Relaxed structures from a DFT study of these cases:
- an O vacancy with added N near the interface of amorphous HfO2 on amorphous InGa3Zn2O8
- an O vacancy near the interface of amorphous HfO2 on amorphous InGa3Zn2O8

They can include metastable forms and reference structures, such as a clean host or a free molecule. Learned potentials proposed many of the starting structures, and made any amorphous part.

A periodic cell (Ga30Hf40In10NO159Zn20, charge +4, net moment 1 μB), relaxed in r2SCAN:
260
Lattice="11 0 0 0 11 0 0 0 25.96" pbc="T T T"
Ga 0.837 4.813 0.253
O 0.634 1.31 0.374
O 4.424 5.808 0.592
Ga 1.819 9.334 0.562
O 4.299 10.989 0.663
O 0.557 8.008 0.823
O 3.477 8.462 0.86
O 10.271 5.799 0.961
Zn 4.828 1.883 1.063
In 9.748 2.397 1.112
O 7.698 9.939 1.323
O 1.843 5.472 1.703
Zn 7.302 0.803 1.766
O 7.127 5.758 1.777
Zn 7.056 7.912 1.805
In 9.784 9.782 1.852
O 1.031 10.338 1.937
Ga 1.423 1.262 2.137
Ga 4.505 9.738 2.088
O 3.176 2 2.185
O 6.328 2.481 2.218
Ga 0.552 6.752 2.304
O 9.008 7.741 2.296
O 0.608 3.007 2.371
In 3.515 6.716 2.413
O 9.343 0.834 2.507
Ga 8.907 5.589 2.526
O 8.943 3.699 2.572
Zn 2.641 3.798 2.729
Zn 5.984 4.369 2.667
O 5.23 8.031 2.851
O 5.767 10.973 3.003
O 1.775 7.835 3.135
O 4.243 4.874 3.377
O 3.347 10.136 3.467
O 10.605 5.787 3.568
Zn 4.081 0.963 3.701
Ga 1.533 9.623 3.731
Zn 7.819 2.672 3.76
Ga 0.155 4.039 3.878
O 10.316 9.582 3.981
O 1.192 0.721 4.065
O 8.195 6.027 4.283
In 10.123 0.719 4.538
In 9.065 7.912 4.492
Ga 6.744 10.595 4.487
O 1.891 4.225 4.58
Ga 5.439 7.84 4.716
O 7.106 8.833 4.686
O 6.537 3.641 4.846
O 3.478 6.863 4.892
O 8.032 0.943 4.951
O 10.197 2.931 5.012
Ga 3.45 5.021 5.182
O 3.727 1.937 5.253
Ga 7.224 5.175 5.535
O 1.63 9.291 5.597
O 5.902 6.406 5.727
O 5.903 0.177 6.014
In 1.955 1.194 6.003
Zn 5.119 2.887 6.101
Ga 2.768 7.996 6.131
O 4.585 8.647 6.365
O 9.726 7.867 6.468
O 10.832 0.277 6.561
Zn 0.024 9.267 6.686
Ga 7.47 1.034 6.803
Ga 10.472 3.342 6.786
O 4.113 4.479 6.844
Ga 4.76 10.325 7.141
O 1.098 2.617 7.273
O 7.923 5.146 7.257
O 10.518 5.091 7.292
Zn 5.653 7.18 7.428
O 3.057 10.982 7.412
O 6.344 2.324 7.516
O 9.12 2.259 7.567
Ga 9.12 6.567 7.614
O 2.049 7.413 7.726
O 8.329 10.694 7.811
Ga 9.951 0.574 8.215
Zn 0.941 5.853 8.201
O 7.385 7.581 8.294
In 7.735 3.56 8.641
O 0.401 9.803 8.669
O 5.782 10.377 8.665
Ga 4.242 4.606 8.768
O 4.567 6.576 8.921
Ga 7.459 9.366 8.891
Ga 2.216 10.274 8.897
Zn 1.816 2.538 8.975
Zn 5.475 1.48 9.161
O 3.812 2.809 9.177
O 10.205 6.868 9.2
O 2.365 5.411 9.548
Ga 2.859 7.34 9.463
O 3.487 9.123 9.591
O 6.062 4.545 9.673
O 2.014 0.713 9.99
O 9.925 0.982 10.046
O 7.203 1.977 10.014
Ga 10.73 8.652 9.999
O 8.956 9.253 10.144
In 6.337 6.605 10.219
O 8.87 4.146 10.446
O 1.344 7.818 10.624
O 6.444 8.81 10.561
O 1.071 3.053 10.679
Ga 9.577 5.864 10.667
Ga 4.871 9.858 10.692
O 4.931 0.688 10.873
Ga 8.31 0.899 10.991
Zn 0.522 0.428 11.13
In 3.357 1.949 11.219
Ga 1.802 4.684 11.247
O 8.161 6.8 11.267
Zn 7.07 3.471 11.421
O 0.049 5.325 11.633
O 3.486 4.004 11.693
Ga 7.985 8.711 11.726
In 10.199 3.137 11.901
O 5.077 6.66 11.905
O 0.074 9.611 11.879
O 7.975 10.607 12.272
O 4.486 9.35 12.425
O 8.154 2.1 12.488
Ga 1.092 8.07 12.506
Ga 4.63 5.066 12.565
O 10.814 1.294 12.756
O 2.684 0.926 12.908
O 2.152 6.404 12.929
O 6.153 4.086 12.952
Zn 5.652 8.032 13.212
O 1.274 3.684 13.28
Zn 10.006 10.469 13.256
O 10.548 7.352 13.362
O 7.556 8.223 13.467
Zn 3.371 10.233 13.584
O 9.713 4.222 13.705
Hf 0.324 5.503 13.79
Hf 7.343 0.89 14.044
Hf 1.378 1.89 14.051
O 1.992 8.666 14.136
O 4.333 5.247 14.465
Zn 8.845 7.234 14.482
O 5.594 2.052 14.742
Hf 3.134 6.927 14.744
O 8.796 10.694 14.784
Hf 5.848 4.037 14.974
O 0.457 10.991 15.034
O 4.907 7.923 15.065
O 6.025 10.642 15.193
O 8.311 2.162 15.322
O 7.505 5.091 15.344
O 1.698 5.588 15.4
O 2.812 2.305 15.525
O 3.224 10.528 15.509
O 0.037 2.431 15.599
O 10.137 5.909 15.573
Hf 9.364 3.943 15.692
Hf 1.399 9.547 16.017
Hf 9.827 0.86 16.085
Hf 4.479 0.964 16.085
O 7.819 7.644 16.253
Hf 6.16 8.999 16.318
O 2.521 7.728 16.615
O 10.898 8.131 16.669
Hf 0.671 6.255 17.021
Hf 1.773 3.086 17.119
O 0.003 4.175 17.14
O 5.719 4.19 17.132
Hf 7.216 5.813 17.29
O 10.168 10.423 17.481
O 5.894 1.225 17.553
O 8.523 4.356 17.561
O 5.528 7.137 17.634
Hf 9.138 8.539 17.768
O 4.925 9.798 17.767
O 7.495 9.77 17.8
O 2.1 10.183 17.837
O 9.436 1.865 17.879
O 3.496 2.045 17.903
O 2.216 4.889 18.101
Hf 3.345 8.616 18.334
O 1 1.827 18.461
Hf 5.295 2.833 18.68
O 8.266 6.888 18.665
N 4.861 7.031 18.836
Hf 9.965 3.653 18.896
O 10.716 5.862 18.885
Hf 6.43 0.004 19.223
Hf 10.046 0.453 19.24
O 1.807 7.541 19.21
Hf 2.612 0.675 19.367
O 5.195 5.941 19.449
O 10.143 8.531 19.524
O 6.941 2.144 19.711
O 4.613 1 19.944
Hf 1.556 5.577 19.923
O 8.679 4.557 20.146
O 3.164 9.658 20.111
O 8.351 10.812 20.098
O 0.75 10.928 20.236
O 0.543 3.915 20.339
O 4.624 3.577 20.45
O 9.767 2.107 20.476
Hf 9.399 6.497 20.455
Hf 0.893 8.859 20.637
O 6.128 9.823 20.921
O 2.373 1.871 21.058
Hf 7.657 3.187 21.336
O 0.331 6.815 21.303
O 8.054 7.716 21.311
O 2.709 5.766 21.53
Hf 0.475 2.269 21.599
Hf 4.72 5.324 21.559
Hf 8.098 9.653 21.84
O 6.685 4.899 21.93
Hf 4.351 9.119 21.887
Hf 4.243 2.038 22.025
O 5.262 7.252 22.014
O 10.287 9.489 21.959
O 2.265 8.479 22.152
O 9.129 5.675 22.423
O 4.208 0.036 22.506
O 6.248 2.148 22.502
O 8.735 2.805 22.982
O 4.165 3.96 22.976
Hf 7.299 6.677 22.985
O 0.478 3.499 23.127
Hf 1.583 6.786 23.092
O 0.439 0.929 23.221
O 7.252 8.687 23.503
O 8.689 10.761 23.502
Hf 10.683 10.148 23.81
Hf 9.621 4.418 23.948
O 3.157 1.725 24.018
O 0.323 8.188 23.978
O 4.286 8.986 23.974
O 3.14 6.354 24.25
O 5.822 5.947 24.399
Hf 7.113 2.172 24.458
O 0.317 5.784 24.533
Hf 3.911 10.897 24.597
O 6.068 0.294 24.667
Hf 1.265 2.189 24.684
O 8.513 6.446 24.728
Hf 4.122 4.481 24.95
O 1.898 10.278 24.947
O 8.003 3.902 25.102
Hf 7.502 9.964 25.188
Hf 4.648 7.476 25.294
O 5.419 2.983 25.432
Hf 10.186 7.334 25.445
O 10.657 3.472 25.528
O 2.308 3.815 25.517
O 9.61 9.388 25.519
O 8.226 1.225 25.877
Zn 7.109 5.417 25.877
O 6.317 8.344 25.949

A periodic cell (Ga30Hf40In10NO159Zn20, charge +4, net moment 1 μB), relaxed in r2SCAN:
260
Lattice="11 0 0 0 11 0 0 0 25.96" pbc="T T T"
Ga 0.825 4.812 0.252
O 0.624 1.31 0.362
O 4.407 5.806 0.59
Ga 1.814 9.325 0.557
O 4.3 10.993 0.659
O 0.576 7.979 0.802
O 3.478 8.462 0.858
O 10.258 5.793 0.965
Zn 4.819 1.888 1.063
In 9.732 2.4 1.105
O 7.679 9.941 1.326
O 1.833 5.463 1.706
Zn 7.286 0.806 1.766
O 7.119 5.76 1.78
Zn 7.05 7.911 1.802
In 9.768 9.791 1.851
O 1.015 10.331 1.926
Ga 1.409 1.259 2.128
Ga 4.499 9.737 2.085
O 3.164 1.998 2.179
O 6.316 2.485 2.216
Ga 0.544 6.747 2.301
O 9.009 7.746 2.286
O 0.594 3.003 2.366
In 3.505 6.716 2.411
O 9.331 0.839 2.504
Ga 8.9 5.586 2.526
O 8.932 3.697 2.571
Zn 2.634 3.796 2.727
Zn 5.978 4.371 2.677
O 5.223 8.03 2.851
O 5.755 10.975 3.005
O 1.764 7.834 3.132
O 4.234 4.874 3.377
O 3.333 10.136 3.455
O 10.597 5.784 3.569
Zn 4.067 0.961 3.698
Ga 1.52 9.622 3.727
Zn 7.812 2.67 3.761
Ga 0.148 4.036 3.875
O 10.309 9.585 3.978
O 1.185 0.718 4.058
O 8.186 6.033 4.279
In 10.117 0.722 4.537
In 9.063 7.914 4.488
Ga 6.737 10.596 4.486
O 1.884 4.221 4.578
Ga 5.435 7.839 4.715
O 7.102 8.834 4.681
O 6.53 3.646 4.843
O 3.469 6.862 4.894
O 8.026 0.943 4.95
O 10.194 2.93 5.013
Ga 3.441 5.021 5.182
O 3.72 1.932 5.253
Ga 7.221 5.179 5.534
O 1.627 9.293 5.595
O 5.897 6.407 5.729
O 5.899 0.178 6.013
In 1.949 1.182 6.001
Zn 5.113 2.884 6.099
Ga 2.764 7.999 6.133
O 4.582 8.649 6.362
O 9.723 7.869 6.466
O 10.828 0.274 6.559
Zn 0.024 9.266 6.691
Ga 7.467 1.031 6.804
Ga 10.475 3.342 6.787
O 4.106 4.475 6.842
Ga 4.758 10.325 7.142
O 1.097 2.607 7.274
O 7.924 5.15 7.253
O 10.521 5.092 7.289
Zn 5.651 7.185 7.43
O 3.056 10.979 7.416
O 6.344 2.326 7.512
O 9.121 2.26 7.566
Ga 9.122 6.568 7.613
O 2.046 7.42 7.731
O 8.33 10.694 7.813
Ga 9.95 0.577 8.213
Zn 0.941 5.856 8.202
O 7.382 7.584 8.3
In 7.736 3.564 8.637
O 0.405 9.808 8.674
O 5.786 10.378 8.661
Ga 4.241 4.607 8.766
O 4.563 6.577 8.919
Ga 7.46 9.369 8.898
Ga 2.222 10.273 8.906
Zn 1.826 2.527 8.975
Zn 5.482 1.474 9.158
O 3.816 2.808 9.183
O 10.206 6.872 9.197
O 2.362 5.407 9.546
Ga 2.857 7.34 9.471
O 3.493 9.122 9.597
O 6.062 4.551 9.665
O 2.032 0.712 10.003
O 9.924 0.978 10.045
O 7.206 1.98 10.012
Ga 10.737 8.656 10.005
In 6.337 6.61 10.218
O 8.961 9.251 10.152
O 8.867 4.154 10.443
O 1.347 7.822 10.633
O 6.446 8.82 10.569
O 1.042 3.046 10.662
Ga 9.575 5.871 10.666
Ga 4.867 9.856 10.71
O 4.949 0.686 10.875
Ga 8.311 0.902 10.991
Zn 0.522 0.445 11.126
In 3.381 1.946 11.228
Ga 1.784 4.662 11.232
O 8.158 6.803 11.272
Zn 7.067 3.478 11.414
O 0.051 5.34 11.63
O 3.475 4.008 11.692
Ga 7.987 8.711 11.736
In 10.189 3.146 11.908
O 5.063 6.683 11.893
O 0.093 9.623 11.882
O 7.989 10.611 12.279
O 4.476 9.36 12.441
O 8.162 2.111 12.483
Ga 1.101 8.086 12.525
Ga 4.613 5.089 12.551
O 10.82 1.298 12.76
O 2.715 0.941 12.93
O 6.15 4.123 12.928
O 2.152 6.437 12.953
Zn 5.644 8.04 13.22
O 1.262 3.699 13.255
Zn 10.022 10.463 13.255
O 10.541 7.365 13.362
O 7.551 8.225 13.477
Zn 3.363 10.229 13.62
O 9.703 4.241 13.704
Hf 0.323 5.519 13.788
Hf 7.371 0.896 14.047
Hf 1.381 1.905 14.04
O 1.993 8.691 14.174
O 4.337 5.277 14.453
Zn 8.825 7.214 14.489
O 5.625 2.076 14.697
Hf 3.133 6.943 14.763
O 8.838 10.697 14.788
Hf 5.853 4.066 14.953
O 0.526 0.022 15.063
O 4.9 7.968 15.079
O 6.05 10.663 15.19
O 8.335 2.163 15.323
O 7.495 5.114 15.356
O 1.69 5.588 15.398
O 2.821 2.359 15.502
O 0.048 2.457 15.588
O 10.13 5.916 15.575
O 3.272 10.547 15.554
Hf 9.354 3.956 15.69
Hf 4.472 1.039 16.039
Hf 9.871 0.864 16.086
Hf 1.415 9.556 16.09
O 7.78 7.65 16.276
Hf 6.177 9.035 16.313
O 2.516 7.712 16.632
O 10.905 8.122 16.66
Hf 0.668 6.246 17.024
Hf 1.765 3.078 17.115
O 5.703 4.126 17.1
O 10.984 4.167 17.152
Hf 7.19 5.819 17.334
O 5.858 1.163 17.543
O 5.211 7.042 17.526
O 10.283 10.418 17.462
O 8.498 4.366 17.559
Hf 9.164 8.548 17.748
O 7.576 9.835 17.752
O 9.438 1.842 17.882
O 3.493 2.021 17.876
O 5.041 9.655 17.922
O 2.216 10.09 17.88
O 2.203 4.883 18.086
O 1.02 1.764 18.42
Hf 3.443 8.441 18.368
Hf 5.291 2.808 18.663
N 5.434 6.415 18.732
O 8.283 6.906 18.652
Hf 9.947 3.643 18.898
O 10.709 5.859 18.892
Hf 10.061 0.423 19.237
O 1.762 7.535 19.191
Hf 6.436 10.969 19.213
Hf 2.635 0.62 19.338
O 4.415 6.677 19.548
O 10.137 8.569 19.516
O 6.936 2.156 19.697
Hf 1.56 5.574 19.915
O 4.614 1.032 19.964
O 8.671 4.559 20.142
O 3.213 9.589 20.119
O 8.349 10.81 20.098
O 0.782 10.912 20.227
O 4.62 3.74 20.337
O 0.545 3.902 20.305
O 9.792 2.085 20.462
Hf 9.397 6.501 20.458
Hf 0.912 8.848 20.627
O 6.132 9.816 20.929
O 2.381 1.879 21.024
Hf 7.614 3.216 21.327
O 0.315 6.826 21.299
O 8.049 7.719 21.306
Hf 0.488 2.266 21.581
Hf 4.655 5.356 21.583
O 2.633 5.724 21.584
Hf 8.114 9.655 21.84
O 6.643 4.936 21.877
Hf 4.357 9.113 21.892
Hf 4.217 2.02 22.015
O 10.289 9.504 21.952
O 5.279 7.254 22.096
O 2.26 8.47 22.166
O 9.107 5.667 22.414
O 4.195 0.037 22.502
O 6.213 2.173 22.485
O 8.692 2.819 22.969
O 4.153 3.966 22.959
Hf 7.281 6.683 22.983
O 0.451 3.497 23.113
Hf 1.558 6.784 23.103
O 0.446 0.928 23.208
O 7.276 8.688 23.511
O 8.692 10.769 23.506
Hf 10.681 10.153 23.809
Hf 9.602 4.419 23.945
O 3.144 1.731 23.994
O 0.286 8.187 23.976
O 4.278 8.998 23.989
O 3.138 6.357 24.242
Hf 7.1 2.17 24.446
O 5.821 5.925 24.413
O 0.3 5.783 24.539
O 6.061 0.294 24.648
Hf 3.901 10.903 24.599
Hf 1.249 2.196 24.673
O 8.507 6.423 24.725
Hf 4.115 4.484 24.949
O 1.89 10.276 24.945
O 8 3.883 25.117
Hf 7.498 9.972 25.189
Hf 4.647 7.475 25.289
O 5.404 2.977 25.42
O 10.647 3.471 25.521
O 2.298 3.817 25.507
Hf 10.165 7.337 25.454
O 9.605 9.395 25.534
O 8.207 1.218 25.873
Zn 7.106 5.404 25.883
O 6.318 8.338 25.942

A periodic cell (Ga30Hf40In10NO159Zn20, charge +4, net moment 1 μB), relaxed in r2SCAN:
260
Lattice="11 0 0 0 11 0 0 0 25.96" pbc="T T T"
Zn 6.968 5.177 0.077
O 4.993 5.518 0.061
Ga 0.804 4.824 0.283
O 0.507 1.235 0.401
Ga 1.861 9.258 0.605
O 4.365 10.901 0.692
O 0.522 8.008 0.825
O 3.502 8.301 0.872
O 10.279 5.787 0.998
Zn 4.856 1.83 1.091
In 9.713 2.358 1.145
O 7.66 9.86 1.309
O 1.914 5.547 1.686
Zn 7.074 7.836 1.746
Zn 7.288 0.749 1.767
In 9.784 9.759 1.841
O 7.141 5.735 1.892
O 1.056 10.316 1.942
Ga 1.411 1.239 2.122
Ga 4.544 9.682 2.107
O 3.173 1.964 2.161
O 6.34 2.47 2.235
O 0.617 3.002 2.345
Ga 0.517 6.746 2.298
O 9.039 7.723 2.332
O 9.302 0.788 2.534
O 8.956 3.678 2.61
Ga 8.916 5.571 2.603
Zn 2.64 3.794 2.674
In 3.421 6.824 2.663
Zn 5.977 4.341 2.797
O 5.249 8.008 2.9
O 5.776 10.954 3.027
O 1.66 7.874 3.182
O 4.204 4.907 3.334
O 3.349 10.083 3.459
O 10.635 5.744 3.584
Zn 4.05 0.919 3.701
Zn 7.818 2.654 3.783
Ga 1.499 9.665 3.768
Ga 0.158 3.992 3.878
O 10.33 9.602 3.989
O 1.196 0.728 4.066
O 8.249 6.038 4.365
In 9.114 7.927 4.52
Ga 6.762 10.643 4.517
In 10.119 0.714 4.566
O 1.9 4.124 4.559
Ga 5.559 7.919 4.75
O 7.177 8.888 4.719
O 6.515 3.681 4.823
O 3.352 6.794 4.924
O 8.033 0.981 4.987
O 10.197 2.914 5.029
O 3.741 1.936 5.234
Ga 3.402 4.967 5.206
Ga 7.214 5.193 5.566
O 1.638 9.311 5.625
O 5.868 6.417 5.701
O 5.906 0.186 6.042
In 1.955 1.245 6.013
Zn 5.116 2.88 6.117
Ga 2.746 7.986 6.152
O 4.578 8.653 6.326
O 9.741 7.88 6.497
O 10.842 0.299 6.576
Zn 0.039 9.276 6.722
Ga 7.474 1.048 6.849
Ga 10.455 3.352 6.805
O 4.114 4.472 6.847
Ga 4.742 10.327 7.15
O 1.1 2.662 7.281
O 10.503 5.099 7.316
O 7.901 5.159 7.28
O 3.051 0.014 7.404
Zn 5.634 7.17 7.425
O 6.343 2.348 7.525
O 9.112 2.264 7.588
Ga 9.116 6.575 7.633
O 2.016 7.411 7.74
O 8.335 10.696 7.82
Ga 9.96 0.566 8.244
Zn 0.909 5.855 8.276
O 7.37 7.594 8.278
In 7.735 3.575 8.677
O 0.371 9.828 8.678
O 5.775 10.381 8.666
Ga 4.223 4.625 8.793
O 4.547 6.588 8.904
Ga 7.453 9.373 8.899
Ga 2.191 10.31 8.887
Zn 1.77 2.597 9.007
Zn 5.45 1.545 9.175
O 3.783 2.839 9.174
O 10.19 6.876 9.225
Ga 2.84 7.36 9.473
O 3.475 9.142 9.512
O 2.356 5.439 9.6
O 6.046 4.561 9.675
O 1.968 0.741 9.975
O 7.191 1.993 10.034
Ga 10.713 8.678 10.024
O 9.924 0.995 10.063
O 8.94 9.265 10.147
In 6.33 6.62 10.207
O 8.855 4.161 10.47
O 1.333 7.855 10.629
O 6.431 8.826 10.558
Ga 4.854 9.895 10.622
O 1.103 3.091 10.732
Ga 9.555 5.88 10.703
O 4.885 0.721 10.841
Ga 8.313 0.925 11.01
Zn 0.519 0.444 11.171
In 3.308 1.973 11.223
Ga 1.817 4.741 11.347
O 8.137 6.826 11.276
Zn 7.091 3.497 11.462
O 3.501 4.005 11.733
O 0.01 5.321 11.664
Ga 7.971 8.741 11.741
O 5.044 6.653 11.858
O 0.039 9.62 11.89
In 10.206 3.169 11.971
O 4.392 9.348 12.311
O 7.965 10.629 12.283
O 8.166 2.125 12.502
Ga 1.058 8.073 12.515
Ga 4.67 5.063 12.571
O 10.795 1.298 12.789
O 2.64 0.921 12.887
O 2.111 6.37 12.886
O 6.197 4.125 13.001
Zn 5.614 8.081 13.096
O 1.224 3.685 13.307
Zn 9.975 10.485 13.276
O 10.508 7.354 13.359
O 7.517 8.247 13.478
Zn 3.363 10.225 13.55
O 9.653 4.271 13.762
Hf 0.285 5.511 13.832
Hf 7.331 0.954 14.08
Hf 1.377 1.881 14.086
O 1.964 8.652 14.119
O 4.329 5.276 14.457
Zn 8.813 7.236 14.486
Hf 3.14 6.953 14.701
O 5.601 2.11 14.797
O 8.786 10.75 14.808
O 4.84 8.043 14.883
Hf 5.833 4.094 15.029
O 0.466 0.012 15.092
O 5.993 10.69 15.13
O 8.306 2.222 15.356
O 7.44 5.188 15.445
O 1.692 5.607 15.398
O 2.813 2.304 15.534
O 3.206 10.55 15.458
O 0.047 2.478 15.619
O 10.143 5.956 15.611
Hf 9.281 4.045 15.775
Hf 4.519 0.911 16.099
Hf 9.836 0.92 16.094
Hf 1.456 9.556 16.055
Hf 6.173 8.962 16.232
O 7.863 7.693 16.264
O 2.585 7.717 16.591
O 10.938 8.16 16.71
Hf 0.713 6.284 17.035
Hf 1.767 3.081 17.108
O 10.997 4.207 17.163
O 5.644 4.277 17.185
Hf 7.021 6.003 17.417
O 5.383 7.412 17.351
O 5.983 1.305 17.535
O 10.137 10.466 17.503
O 8.454 4.485 17.634
O 4.886 9.995 17.651
Hf 9.152 8.583 17.762
O 7.467 9.789 17.777
O 9.451 1.933 17.892
O 3.523 2.051 17.903
O 2.185 10.094 17.856
O 2.249 4.869 18.104
Hf 3.673 8.429 18.236
O 1.021 1.752 18.413
Hf 5.315 2.869 18.638
O 8.246 6.975 18.708
Hf 9.948 3.732 18.89
O 10.768 5.884 18.908
Hf 6.489 0.049 19.161
Hf 10.102 0.509 19.232
O 1.967 7.507 19.172
Hf 2.634 0.613 19.277
O 10.211 8.503 19.513
O 5.483 6.062 19.582
O 6.978 2.163 19.694
N 4.963 7.261 19.774
O 4.648 1.029 19.934
Hf 1.642 5.564 19.939
O 3.216 9.657 20.074
O 8.397 10.805 20.054
O 8.741 4.615 20.213
O 0.793 10.919 20.225
O 0.59 3.909 20.33
O 4.719 3.66 20.436
Hf 9.467 6.552 20.441
O 9.786 2.142 20.496
Hf 1.015 8.838 20.522
O 2.41 1.879 21.016
O 6.138 9.931 20.966
O 4.901 7.429 21.138
Hf 7.755 3.148 21.31
O 0.422 6.832 21.268
O 8.049 7.7 21.318
Hf 0.534 2.281 21.592
O 2.779 5.725 21.584
Hf 4.853 5.32 21.685
Hf 4.338 2.057 21.821
Hf 4.269 9.356 21.832
Hf 8.115 9.673 21.813
O 10.264 9.486 21.933
O 6.823 4.86 21.952
O 2.252 8.517 22.162
O 6.307 2.096 22.447
O 9.303 5.719 22.47
O 4.059 0.18 22.551
O 4.175 3.838 22.936
O 8.797 2.756 22.992
Hf 7.505 6.663 23.031
Hf 1.58 6.791 23.083
O 0.483 0.883 23.218
O 0.51 3.463 23.165
O 5.526 6.387 23.478
O 7.335 8.656 23.488
O 8.665 10.784 23.496
Hf 10.65 10.124 23.763
O 4.315 8.98 23.88
Hf 9.629 4.371 23.959
O 0.293 8.165 23.971
O 3.13 1.774 24.355
Hf 7.13 2.076 24.407
O 3.017 6.219 24.37
O 6.071 0.21 24.621
O 0.293 5.764 24.553
Hf 1.185 2.126 24.737
Hf 3.905 10.907 24.652
O 8.455 6.384 24.829
Hf 3.979 4.162 24.887
O 7.877 3.908 24.989
O 1.964 10.215 25.007
Hf 4.629 7.373 25.119
Hf 7.478 9.88 25.177
O 5.425 2.813 25.394
Hf 10.173 7.309 25.445
O 9.579 9.357 25.499
O 10.593 3.464 25.563
O 2.209 3.742 25.669
O 8.2 1.214 25.912
O 6.304 8.202 25.882
